Relaxed structures from a DFT study of these cases:
- an O vacancy with added N near the interface of amorphous HfO2 on amorphous InGa3Zn2O8
- an O vacancy near the interface of amorphous HfO2 on amorphous InGa3Zn2O8

They can include metastable forms and reference structures, such as a clean host or a free molecule. Learned potentials proposed many of the starting structures, and made any amorphous part.

A periodic cell (Ga30Hf40In10NO159Zn20, charge +2, net moment 1 μB), relaxed in r2SCAN:
260
Lattice="11 0 0 0 11 0 0 0 25.96" pbc="T T T"
Ga 0.886 4.796 0.218
O 0.634 1.29 0.368
Ga 1.831 9.314 0.556
O 4.531 5.701 0.725
O 4.297 10.963 0.653
O 0.606 7.965 0.781
O 10.286 5.791 0.949
O 3.482 8.433 0.905
Zn 4.769 1.863 1.002
In 9.72 2.426 1.086
O 7.698 9.928 1.317
Zn 7.281 0.824 1.722
O 1.849 5.477 1.697
O 7.197 5.853 1.705
Zn 7.099 7.949 1.789
In 9.784 9.808 1.834
O 1.022 10.326 1.925
Ga 1.394 1.279 2.117
O 6.224 2.607 2.14
Zn 5.722 4.561 2.087
Ga 4.511 9.759 2.095
O 3.152 2.004 2.174
Ga 0.514 6.75 2.275
O 9.069 7.769 2.333
O 0.583 3.024 2.36
O 9.322 0.851 2.467
Ga 8.9 5.589 2.545
In 3.469 6.758 2.459
O 8.891 3.704 2.562
Zn 2.649 3.817 2.708
O 5.243 8.068 2.85
O 5.769 0.047 2.989
O 1.7 7.849 3.164
O 4.247 4.901 3.379
O 3.337 10.151 3.467
Zn 7.543 2.854 3.637
O 10.59 5.778 3.565
Zn 4.04 0.993 3.706
Ga 1.493 9.664 3.723
Ga 0.166 4.05 3.873
O 1.157 0.763 4.043
O 10.288 9.651 4
O 8.168 6.056 4.297
In 10.066 0.803 4.5
In 9.05 7.957 4.493
Ga 6.731 10.667 4.493
O 1.899 4.246 4.569
Ga 5.444 7.899 4.704
O 7.093 8.902 4.706
O 8 1.006 4.937
O 3.467 6.911 4.864
O 10.236 2.966 5.035
O 6.606 3.564 5.117
Ga 3.457 5.061 5.152
O 3.676 1.984 5.251
Ga 7.193 5.207 5.559
O 1.607 9.37 5.588
O 5.877 6.46 5.723
O 5.851 0.277 5.994
In 1.868 1.321 5.989
Ga 2.738 8.059 6.078
Zn 5.051 2.911 6.155
O 4.542 8.741 6.327
O 9.711 7.933 6.47
O 10.791 0.373 6.556
Zn 10.987 9.364 6.655
Ga 7.44 1.171 6.767
Ga 10.396 3.423 6.803
O 4.059 4.543 6.833
Ga 4.677 10.436 7.106
O 1.022 2.707 7.317
O 7.878 5.231 7.303
O 10.464 5.174 7.302
O 2.985 0.126 7.414
Zn 5.628 7.293 7.397
O 6.277 2.362 7.597
O 9.051 2.35 7.597
Ga 9.069 6.653 7.624
O 1.981 7.474 7.652
O 8.282 10.811 7.788
Ga 9.915 0.648 8.229
Zn 0.901 5.927 8.174
O 7.362 7.69 8.248
O 5.72 10.436 8.618
In 7.645 3.648 8.706
Ga 4.187 4.727 8.736
O 0.311 9.902 8.671
Ga 7.393 9.478 8.825
O 4.507 6.721 8.864
Ga 2.115 10.46 8.904
Zn 1.72 2.698 9.024
Zn 5.435 1.587 9.183
O 3.711 2.956 9.188
O 10.132 6.953 9.234
Ga 2.806 7.479 9.367
O 2.326 5.558 9.533
O 3.387 9.261 9.493
O 5.952 4.672 9.602
Ga 10.642 8.73 10
O 1.842 0.841 10.059
O 9.907 1.085 10.078
O 7.127 2.111 10.139
O 8.862 9.426 10.114
In 6.286 6.69 10.168
O 8.789 4.223 10.489
O 6.34 8.868 10.48
O 1.315 7.895 10.56
Ga 4.795 9.954 10.585
O 1.073 3.331 10.722
Ga 9.468 5.932 10.691
O 4.756 0.766 10.752
Ga 8.297 1.007 11.015
In 3.276 2.106 11.192
O 8.092 6.944 11.245
Zn 0.406 0.355 11.273
Ga 1.772 5.019 11.282
Ga 7.858 8.906 11.643
Zn 7.158 3.488 11.655
O 3.317 4.106 11.831
O 10.873 5.415 11.756
In 10.318 3.12 11.874
O 5.087 6.64 11.883
O 10.929 9.549 11.855
O 7.576 10.793 12.193
O 4.348 9.404 12.289
Ga 1.139 8.124 12.44
O 8.452 2.205 12.514
Ga 4.706 5.021 12.536
O 0.095 1.38 12.84
O 1.973 6.381 12.784
O 2.903 1.175 12.992
O 5.96 3.814 13.066
Zn 5.548 8.142 13.089
O 7.455 8.398 13.356
Zn 3.392 10.378 13.532
O 0.665 3.752 13.635
O 10.541 7.639 13.588
Zn 10.142 9.592 13.762
Hf 0.131 5.676 13.878
O 9.109 5.231 13.981
O 2.129 8.701 13.983
Hf 7.398 0.773 14.067
Hf 1.532 2.011 14.136
Zn 8.421 7.035 14.215
O 4.159 5.304 14.318
Hf 3.139 6.989 14.623
O 8.818 10.622 14.765
O 5.725 1.835 14.923
O 4.913 7.917 14.918
O 0.331 10.568 14.995
O 8.568 2.109 15.231
Hf 5.106 3.744 15.191
O 6.176 10.418 15.209
O 1.557 5.888 15.317
O 3.09 2.925 15.407
O 3.109 10.786 15.425
Hf 8.621 4.09 15.643
O 6.819 4.915 15.662
O 0.744 1.807 15.979
Hf 9.963 0.776 16.066
O 8.019 7.656 16.073
Hf 1.593 9.517 16.104
Hf 4.812 0.506 16.293
N 10.385 5.17 16.297
Hf 6.239 8.655 16.329
O 2.718 7.705 16.582
O 10.965 8.053 16.646
O 10.746 3.908 16.7
Hf 2.037 2.871 17.206
O 5.152 3.878 17.199
Hf 0.956 6.419 17.202
O 4.841 9.733 17.521
O 10.027 10.322 17.488
O 8.341 4.203 17.629
O 5.467 7.165 17.583
O 6.118 1.133 17.697
Hf 9.112 8.372 17.716
O 3.561 1.666 17.823
Hf 6.729 5.513 17.834
O 9.587 1.786 17.854
O 7.429 9.515 17.915
O 2.127 10.062 17.894
O 2.131 4.734 17.983
Hf 3.714 8.065 18.435
O 1.102 1.754 18.665
O 8.197 6.736 18.659
O 10.793 5.644 18.805
Hf 5.308 2.717 18.884
Hf 10.046 3.576 18.852
O 1.7 7.455 18.977
Hf 10.175 0.387 19.217
Hf 6.575 10.919 19.307
Hf 2.711 0.417 19.363
O 6.095 4.641 19.49
O 10.151 8.295 19.495
O 3.844 6.369 19.646
O 6.999 2.001 19.87
O 4.693 0.866 19.981
Hf 1.793 5.527 19.966
O 3.446 9.379 20.026
O 8.483 10.716 20.107
O 8.841 4.427 20.157
O 0.827 10.677 20.178
O 0.713 3.853 20.313
O 9.88 2.033 20.441
O 4.148 3.364 20.437
Hf 9.456 6.391 20.387
Hf 0.901 8.684 20.559
O 6.227 9.708 20.96
O 2.384 1.524 21.156
Hf 4.757 5.251 21.188
O 0.419 6.681 21.239
Hf 7.664 3.201 21.34
O 8.12 7.608 21.31
Hf 0.576 2.242 21.535
O 2.676 5.511 21.76
Hf 8.179 9.545 21.831
Hf 4.427 8.986 21.872
O 10.341 9.378 21.93
Hf 4.218 1.961 22.049
O 6.649 4.832 21.999
O 5.333 7.118 21.987
O 2.324 8.356 22.075
O 9.141 5.565 22.381
O 6.241 2.097 22.512
O 4.252 10.906 22.516
O 4.264 3.926 22.912
Hf 7.275 6.597 22.93
O 8.723 2.747 22.984
O 0.489 3.431 23.12
Hf 1.667 6.695 23.095
O 0.456 0.882 23.222
O 7.266 8.63 23.489
O 8.742 10.681 23.487
Hf 10.73 10.094 23.767
Hf 9.661 4.354 23.902
O 3.187 1.66 24.016
O 0.368 8.139 23.953
O 4.301 8.864 24.005
Hf 7.109 2.15 24.427
O 3.142 6.321 24.395
O 0.347 5.733 24.51
O 5.836 5.918 24.464
Hf 3.941 10.804 24.558
O 6.091 0.243 24.664
Hf 1.28 2.144 24.665
O 8.562 6.426 24.665
Hf 4.165 4.44 24.806
O 1.923 10.235 24.938
O 8.053 3.857 25.111
Hf 7.532 9.918 25.15
O 5.43 2.949 25.404
Hf 10.228 7.303 25.399
Hf 4.677 7.411 25.367
O 10.696 3.453 25.526
O 2.351 3.78 25.479
O 9.646 9.354 25.52
Zn 7.237 5.44 25.815
O 8.216 1.204 25.878
O 6.341 8.335 25.942

A periodic cell (Ga30Hf40In10NO159Zn20, charge +2, net moment 1 μB), relaxed in r2SCAN:
260
Lattice="11 0 0 0 11 0 0 0 25.96" pbc="T T T"
O 6.272 8.412 0.015
Ga 0.869 4.832 0.208
O 0.618 1.309 0.377
Ga 1.815 9.342 0.567
O 4.522 5.731 0.729
O 4.296 10.972 0.659
O 0.536 8.041 0.84
O 10.284 5.815 0.945
O 3.45 8.448 0.917
Zn 4.78 1.872 0.994
In 9.74 2.421 1.104
O 7.708 9.95 1.333
Zn 7.292 0.839 1.746
O 1.844 5.505 1.682
O 7.185 5.858 1.712
Zn 7.091 7.963 1.785
In 9.797 9.803 1.843
O 1.042 10.359 1.939
Ga 1.409 1.288 2.126
O 6.229 2.601 2.146
Zn 5.734 4.557 2.091
Ga 4.518 9.762 2.097
O 3.162 2.018 2.164
Ga 0.523 6.769 2.285
O 9.044 7.766 2.332
O 0.595 3.03 2.372
O 9.333 0.852 2.483
O 8.894 3.719 2.536
Ga 8.901 5.602 2.535
In 3.478 6.757 2.469
Zn 2.643 3.831 2.69
O 5.247 8.07 2.845
O 5.787 0.043 3.004
O 1.719 7.851 3.179
O 4.258 4.882 3.363
O 3.352 10.163 3.469
Zn 7.572 2.867 3.625
O 10.598 5.788 3.559
Zn 4.075 1.007 3.684
Ga 1.513 9.665 3.725
Ga 0.178 4.061 3.884
O 1.178 0.764 4.048
O 10.322 9.633 3.995
O 8.188 6.035 4.295
In 10.098 0.794 4.51
In 9.07 7.938 4.487
Ga 6.755 10.641 4.499
O 1.914 4.265 4.553
Ga 5.472 7.865 4.694
O 7.116 8.874 4.693
O 3.508 6.889 4.846
O 8.047 0.945 4.97
O 10.213 2.974 5.017
O 6.629 3.54 5.103
Ga 3.492 5.033 5.142
O 3.721 1.955 5.253
Ga 7.229 5.173 5.56
O 1.652 9.367 5.593
O 5.918 6.431 5.715
O 5.914 0.218 6.033
In 1.934 1.228 5.984
Ga 2.773 8.035 6.062
Zn 5.104 2.863 6.163
O 4.583 8.695 6.322
O 9.759 7.896 6.448
O 10.839 0.339 6.562
Zn 0.019 9.332 6.649
Ga 7.524 1.077 6.798
Ga 10.443 3.384 6.787
O 4.121 4.513 6.803
Ga 4.738 10.366 7.126
O 1.093 2.687 7.225
O 10.521 5.131 7.31
O 7.94 5.176 7.292
O 3.053 0.065 7.417
Zn 5.702 7.273 7.385
O 6.368 2.306 7.578
O 9.142 2.291 7.624
Ga 9.139 6.603 7.599
O 2.037 7.432 7.634
O 8.37 10.755 7.871
Zn 0.955 5.89 8.192
O 7.445 7.628 8.246
Ga 10.014 0.599 8.275
O 5.808 10.332 8.629
In 7.716 3.581 8.695
Ga 4.24 4.681 8.708
O 0.347 9.878 8.665
O 4.583 6.662 8.834
Zn 1.79 2.65 8.919
Ga 7.504 9.388 8.887
Ga 2.17 10.387 8.897
Zn 5.547 1.508 9.141
O 3.787 2.882 9.054
O 10.198 6.94 9.204
Ga 2.884 7.413 9.34
O 2.395 5.498 9.514
O 3.468 9.202 9.462
O 6.016 4.592 9.58
O 1.902 0.8 9.999
Ga 10.733 8.734 10.049
O 9.986 1.055 10.146
O 7.23 1.994 10.125
In 6.351 6.609 10.14
O 8.942 9.343 10.223
O 8.863 4.144 10.466
O 1.403 7.859 10.509
O 6.443 8.773 10.492
Ga 4.911 9.896 10.511
O 1.169 3.242 10.624
Ga 9.541 5.877 10.605
O 4.85 0.713 10.704
Ga 8.345 0.82 11.028
In 3.373 2.089 11.029
O 8.148 6.814 11.246
Ga 1.866 4.884 11.291
Zn 0.577 0.405 11.37
Zn 7.187 3.343 11.634
O 3.52 4.088 11.637
O 10.953 5.323 11.622
In 10.356 3.004 11.706
O 5.11 6.662 11.818
Ga 7.905 8.71 11.752
O 0.138 9.606 11.842
O 4.462 9.411 12.233
O 7.612 10.604 12.22
Ga 1.337 8.159 12.371
O 8.446 2.043 12.507
Ga 4.76 5.056 12.491
O 2.926 1.199 12.8
O 2.134 6.392 12.752
O 0.16 1.473 12.918
O 6.106 3.955 13.039
Zn 5.519 8.099 13.1
O 1.236 3.891 13.317
O 10.758 7.584 13.325
Zn 3.458 10.449 13.35
O 7.45 8.093 13.468
Hf 0.247 5.657 13.681
Zn 10.241 9.353 13.831
O 2.322 8.729 13.936
Hf 7.467 0.703 14.034
O 9.524 4.371 14.003
Hf 1.757 2.16 14.062
O 4.202 5.303 14.29
O 8.918 10.508 14.642
Zn 7.784 6.629 14.651
Hf 3.059 6.913 14.652
O 5.793 1.895 14.816
N 9.482 5.481 14.857
O 4.835 7.87 14.919
Hf 5.3 3.827 15.118
O 3.075 0.191 15.166
O 0.368 10.22 15.229
O 6.152 10.48 15.227
O 8.573 1.926 15.275
O 1.411 5.843 15.321
O 3.213 2.962 15.464
O 7.065 4.899 15.58
O 0.693 1.885 15.785
Hf 10.049 0.61 15.985
Hf 2.065 9.707 16.046
Hf 8.927 3.762 16.072
Hf 4.784 0.736 16.197
O 7.585 7.485 16.401
Hf 5.973 8.757 16.389
O 2.497 7.699 16.592
O 10.346 7.579 16.76
O 10.833 4.19 16.89
Hf 1.885 2.988 17.147
O 5.324 3.944 17.126
O 4.315 9.765 17.122
Hf 0.719 6.306 17.215
O 9.718 10.316 17.513
O 5.991 1.145 17.714
O 9.612 1.911 17.69
O 5.244 7.204 17.654
O 3.47 1.806 17.842
O 8.284 4.246 17.827
Hf 6.71 5.653 17.801
Hf 8.873 8.376 17.87
O 1.824 10.319 17.856
O 7.06 9.554 18.025
O 2.115 4.778 18.068
Hf 3.533 8.006 18.472
O 1 1.895 18.646
Hf 5.24 2.839 18.867
Hf 10.137 3.645 18.937
O 8.071 6.751 18.868
O 10.73 5.683 18.968
O 1.542 7.488 18.961
Hf 10.135 0.48 19.126
Hf 2.656 0.517 19.338
Hf 6.537 0.05 19.404
O 5.969 4.794 19.46
O 10.024 8.348 19.572
O 3.706 6.432 19.733
O 6.942 2.136 19.83
O 3.442 9.467 19.919
O 4.648 0.95 19.995
Hf 1.72 5.583 20.024
O 8.463 10.8 20.116
O 0.727 10.774 20.192
O 8.882 4.449 20.29
O 9.848 2.055 20.402
O 0.71 3.871 20.417
O 4.122 3.427 20.463
Hf 9.394 6.42 20.513
Hf 0.76 8.758 20.581
O 6.197 9.814 21.017
O 2.349 1.562 21.138
Hf 4.717 5.312 21.219
Hf 7.608 3.274 21.35
O 0.363 6.753 21.317
O 8.077 7.687 21.396
Hf 0.521 2.195 21.549
O 2.624 5.553 21.819
Hf 4.371 9.045 21.852
Hf 8.138 9.625 21.869
O 6.622 4.91 22
O 5.283 7.191 21.998
O 2.286 8.43 22.015
O 10.304 9.419 21.984
Hf 4.187 2.012 22.051
O 6.208 2.128 22.514
O 9.084 5.661 22.509
O 4.201 10.951 22.514
O 4.252 3.974 22.928
O 8.71 2.758 22.951
Hf 7.223 6.683 22.999
O 0.462 3.411 23.132
Hf 1.653 6.778 23.116
O 0.455 0.893 23.242
O 7.189 8.727 23.512
O 8.719 10.744 23.52
Hf 10.708 10.132 23.821
Hf 9.679 4.327 23.881
O 3.177 1.7 24.026
O 0.377 8.199 24.004
O 4.248 8.898 23.992
Hf 7.091 2.185 24.429
O 3.101 6.359 24.433
O 0.309 5.767 24.495
O 5.793 5.967 24.475
Hf 3.929 10.837 24.562
O 6.068 0.294 24.676
Hf 1.277 2.167 24.68
Hf 4.145 4.482 24.826
O 8.456 6.635 24.765
O 8.03 3.928 25.046
O 1.911 10.281 24.96
Hf 7.511 9.964 25.178
O 5.423 2.993 25.415
Hf 10.202 7.33 25.418
Hf 4.636 7.46 25.38
O 10.68 3.479 25.539
O 2.33 3.81 25.482
O 9.629 9.404 25.536
Zn 7.22 5.478 25.819
O 8.198 1.261 25.89

A periodic cell (Ga30Hf40In10NO159Zn20, charge +1), relaxed in r2SCAN:
260
Lattice="11 0 0 0 11 0 0 0 25.96" pbc="T T T"
O 6.263 8.404 0.021
Ga 0.87 4.817 0.203
O 0.618 1.302 0.381
Ga 1.813 9.335 0.57
O 4.52 5.72 0.741
O 4.296 10.965 0.662
O 10.288 5.809 0.944
O 0.507 8.058 0.855
O 3.445 8.438 0.918
Zn 4.784 1.863 0.995
In 9.737 2.419 1.1
O 7.714 9.941 1.328
Zn 7.298 0.831 1.736
O 1.843 5.504 1.675
O 7.184 5.847 1.711
Zn 7.089 7.955 1.782
In 9.803 9.789 1.832
O 1.055 10.36 1.945
Ga 1.411 1.288 2.125
O 6.234 2.6 2.147
Zn 5.728 4.551 2.089
Ga 4.52 9.759 2.096
O 3.165 2.016 2.164
Ga 0.524 6.765 2.282
O 9.034 7.757 2.341
O 0.599 3.034 2.366
O 9.341 0.845 2.474
O 8.902 3.717 2.547
Ga 8.898 5.605 2.542
In 3.48 6.753 2.471
Zn 2.642 3.829 2.691
O 5.249 8.07 2.848
O 5.788 0.045 2.995
O 1.722 7.849 3.172
O 4.253 4.88 3.368
O 3.361 10.161 3.477
Zn 7.571 2.862 3.631
O 10.598 5.79 3.559
Zn 4.073 1.007 3.692
Ga 1.519 9.666 3.725
Ga 0.17 4.061 3.877
O 10.318 9.634 3.985
O 1.181 0.772 4.051
O 8.187 6.039 4.301
In 10.097 0.791 4.504
In 9.064 7.946 4.492
Ga 6.753 10.658 4.495
O 1.904 4.266 4.553
Ga 5.469 7.88 4.7
O 7.114 8.891 4.699
O 3.508 6.894 4.846
O 8.038 0.975 4.949
O 10.222 2.971 5.019
O 6.624 3.554 5.103
Ga 3.481 5.037 5.143
O 3.711 1.998 5.236
Ga 7.224 5.184 5.568
O 1.644 9.359 5.585
O 5.921 6.45 5.723
O 5.893 0.259 6.008
In 1.923 1.288 5.984
Ga 2.773 8.039 6.063
Zn 5.093 2.888 6.17
O 4.578 8.716 6.314
O 10.838 0.352 6.55
O 9.753 7.911 6.451
Zn 0.027 9.336 6.657
Ga 7.507 1.123 6.783
Ga 10.423 3.406 6.788
O 4.108 4.537 6.806
Ga 4.728 10.396 7.112
O 1.067 2.707 7.258
O 7.944 5.187 7.292
O 10.519 5.155 7.289
O 3.041 0.098 7.392
Zn 5.69 7.286 7.395
O 6.354 2.337 7.584
O 9.112 2.313 7.605
Ga 9.133 6.621 7.608
O 2.027 7.434 7.625
O 8.354 10.77 7.813
Ga 9.992 0.612 8.244
Zn 0.94 5.899 8.206
O 7.442 7.645 8.233
O 0.361 9.874 8.647
O 5.806 10.362 8.601
In 7.711 3.617 8.723
Ga 4.22 4.711 8.717
O 4.569 6.702 8.847
Ga 7.495 9.417 8.85
Ga 2.165 10.43 8.883
Zn 1.731 2.69 8.972
O 3.751 2.919 9.069
Zn 5.532 1.564 9.153
O 10.199 6.944 9.21
Ga 2.873 7.444 9.331
O 3.458 9.234 9.424
O 5.997 4.643 9.546
O 2.387 5.513 9.511
O 1.886 0.83 9.997
Ga 10.734 8.741 10.034
O 9.977 1.041 10.086
O 7.2 2.076 10.151
In 6.356 6.637 10.154
O 8.943 9.368 10.167
O 8.848 4.192 10.498
O 1.41 7.869 10.51
O 6.432 8.81 10.461
Ga 4.895 9.919 10.49
Ga 9.537 5.908 10.648
O 4.809 0.729 10.669
O 1.143 3.268 10.692
Ga 8.363 0.932 11.006
In 3.355 2.121 11.05
Zn 0.517 0.433 11.322
Ga 1.861 4.939 11.3
O 8.154 6.885 11.256
O 10.971 5.392 11.649
Zn 7.291 3.453 11.702
O 3.499 4.117 11.667
Ga 7.904 8.819 11.695
O 5.148 6.646 11.847
O 0.126 9.606 11.817
In 10.412 3.095 11.96
O 4.432 9.402 12.198
O 7.604 10.714 12.171
Ga 1.329 8.136 12.378
O 8.529 2.097 12.508
Ga 4.777 5.042 12.522
O 3.003 1.231 12.837
O 2.141 6.382 12.757
O 0.203 1.376 12.959
O 6.083 3.899 13.06
Zn 5.52 8.115 13.091
Zn 3.452 10.441 13.341
O 1.124 3.833 13.369
O 10.768 7.614 13.369
O 7.438 8.303 13.409
Hf 0.188 5.647 13.749
Zn 10.313 9.459 13.768
O 9.412 4.425 13.854
O 2.319 8.73 13.931
Hf 7.487 0.72 14.042
Hf 1.778 2.116 14.104
O 4.223 5.298 14.317
Zn 8.221 7.016 14.506
Hf 3.061 6.896 14.641
O 8.935 10.531 14.628
O 5.795 1.871 14.854
N 9.442 5.617 14.853
O 4.818 7.893 14.896
O 3.08 0.173 15.175
Hf 5.298 3.803 15.164
O 6.192 10.462 15.24
O 8.615 1.962 15.259
O 1.439 5.813 15.326
O 0.37 10.209 15.26
O 3.178 2.973 15.475
O 7.027 4.747 15.71
O 0.721 1.828 15.825
Hf 8.921 3.881 15.928
Hf 10.047 0.619 16.012
Hf 2.068 9.679 16.052
Hf 4.805 0.672 16.211
O 7.644 7.537 16.32
Hf 5.992 8.706 16.365
O 2.51 7.672 16.591
O 10.369 7.555 16.767
O 10.885 4.139 16.896
O 4.33 9.727 17.124
Hf 1.89 2.97 17.163
O 5.213 3.927 17.188
Hf 0.721 6.253 17.208
O 9.716 10.271 17.515
O 5.284 7.145 17.626
O 6.001 1.114 17.727
O 9.642 1.817 17.74
O 3.477 1.749 17.835
O 8.376 4.227 17.805
Hf 6.726 5.549 17.79
Hf 8.875 8.347 17.853
O 1.833 10.262 17.874
O 7.049 9.512 18.038
O 2.139 4.763 18.084
Hf 3.565 7.956 18.457
O 1.037 1.858 18.679
O 8.074 6.713 18.838
Hf 5.229 2.785 18.877
Hf 10.116 3.596 18.893
O 10.738 5.65 18.968
O 1.567 7.45 18.971
Hf 10.135 0.411 19.147
Hf 2.652 0.485 19.332
Hf 6.535 0.003 19.405
O 6.037 4.701 19.488
O 10.031 8.317 19.571
O 3.743 6.382 19.72
O 6.948 2.08 19.838
O 3.478 9.409 19.915
O 4.644 0.914 20.007
Hf 1.728 5.544 20.018
O 8.456 10.752 20.123
O 0.748 10.727 20.21
O 8.895 4.413 20.297
O 9.853 2.009 20.403
O 0.713 3.846 20.419
O 4.114 3.4 20.468
Hf 9.396 6.387 20.491
Hf 0.774 8.711 20.562
O 6.197 9.781 21.031
O 2.354 1.524 21.15
Hf 4.725 5.28 21.217
Hf 7.598 3.255 21.325
O 0.364 6.722 21.321
O 8.071 7.652 21.387
Hf 0.528 2.175 21.527
O 2.639 5.539 21.816
Hf 4.375 9.016 21.844
Hf 8.14 9.589 21.867
Hf 4.184 1.98 22.05
O 6.621 4.886 22.021
O 5.284 7.162 22.004
O 2.289 8.406 22.017
O 10.3 9.384 21.984
O 6.201 2.107 22.516
O 9.088 5.647 22.514
O 4.202 10.922 22.52
O 8.698 2.74 22.941
O 4.248 3.95 22.932
Hf 7.226 6.658 22.997
O 0.463 3.385 23.128
Hf 1.656 6.758 23.107
O 0.45 0.874 23.244
O 7.185 8.702 23.514
O 8.714 10.724 23.515
Hf 10.704 10.112 23.805
Hf 9.685 4.296 23.86
O 3.179 1.678 24.03
O 0.393 8.184 24.013
O 4.244 8.874 23.997
Hf 7.092 2.174 24.418
O 3.099 6.337 24.438
O 0.309 5.749 24.492
O 5.792 5.949 24.485
Hf 3.932 10.815 24.561
O 6.072 0.279 24.679
Hf 1.277 2.145 24.674
Hf 4.144 4.464 24.822
O 8.45 6.638 24.772
O 8.036 3.916 25.039
O 1.914 10.273 24.965
Hf 7.511 9.944 25.17
O 5.428 2.982 25.416
Hf 10.204 7.312 25.41
Hf 4.634 7.441 25.38
O 10.68 3.467 25.535
O 2.33 3.79 25.483
O 9.625 9.389 25.526
Zn 7.229 5.462 25.818
O 8.201 1.257 25.888
